Relaxed crystal structures

LiVMoF6 (R3), relaxed in r2SCAN+U:
{"group": "R3", "cell": {"a": 5.236, "c": 14.307}, "sites": [["Li", "3a", 0, 0, 0.2], ["V", "3a", 0, 0, 0.002], ["Mo", "3a", 0, 0, 0.5053], ["F", "9b", 0.023, 0.3104, 0.0975], ["F", "9b", 0.9947, 0.6666, 0.9199]]}

SrV2F6 (P-31m), relaxed in r2SCAN+U:
{"group": "P-31m", "cell": {"a": 5.395, "c": 5.292}, "sites": [["Sr", "1a", 0, 0, 0], ["V", "2d", "1/3", "2/3", 0.5], ["F", "6k", 0.3543, 0, 0.2834]]}

NaCrVF6 (P312), relaxed in r2SCAN+U:
{"group": "P312", "cell": {"a": 5.307, "c": 4.739}, "sites": [["Na", "1a", 0, 0, 0], ["V", "1d", "1/3", "2/3", 0.5], ["Cr", "1f", "2/3", "1/3", 0.5], ["F", "6l", 0.3681, 0.0226, 0.2805]]}

LiCrVF6 (P312), relaxed in r2SCAN+U:
{"group": "P312", "cell": {"a": 5.12, "c": 4.446}, "sites": [["Li", "1a", 0, 0, 0], ["V", "1d", "1/3", "2/3", 0.5], ["Cr", "1f", "2/3", "1/3", 0.5], ["F", "6l", 0.3504, 0.0219, 0.2614]]}

Na2VF4 (Cmmm), relaxed in r2SCAN+U:
{"group": "Cmmm", "cell": {"a": 6.552, "b": 9.275, "c": 3.215}, "sites": [["V", "2a", 0, 0, 0], ["Na", "4f", 0.25, 0.25, 0.5], ["F", "4i", 0, 0.223, 0], ["F", "4h", 0.2045, 0, 0.5]]}

Na2VF4 (Cmmm), relaxed in r2SCAN:
{"group": "Cmmm", "cell": {"a": 6.557, "b": 9.26, "c": 3.205}, "sites": [["V", "2a", 0, 0, 0], ["Na", "4f", 0.25, 0.25, 0.5], ["F", "4i", 0, 0.2227, 0], ["F", "4h", 0.2039, 0, 0.5]]}
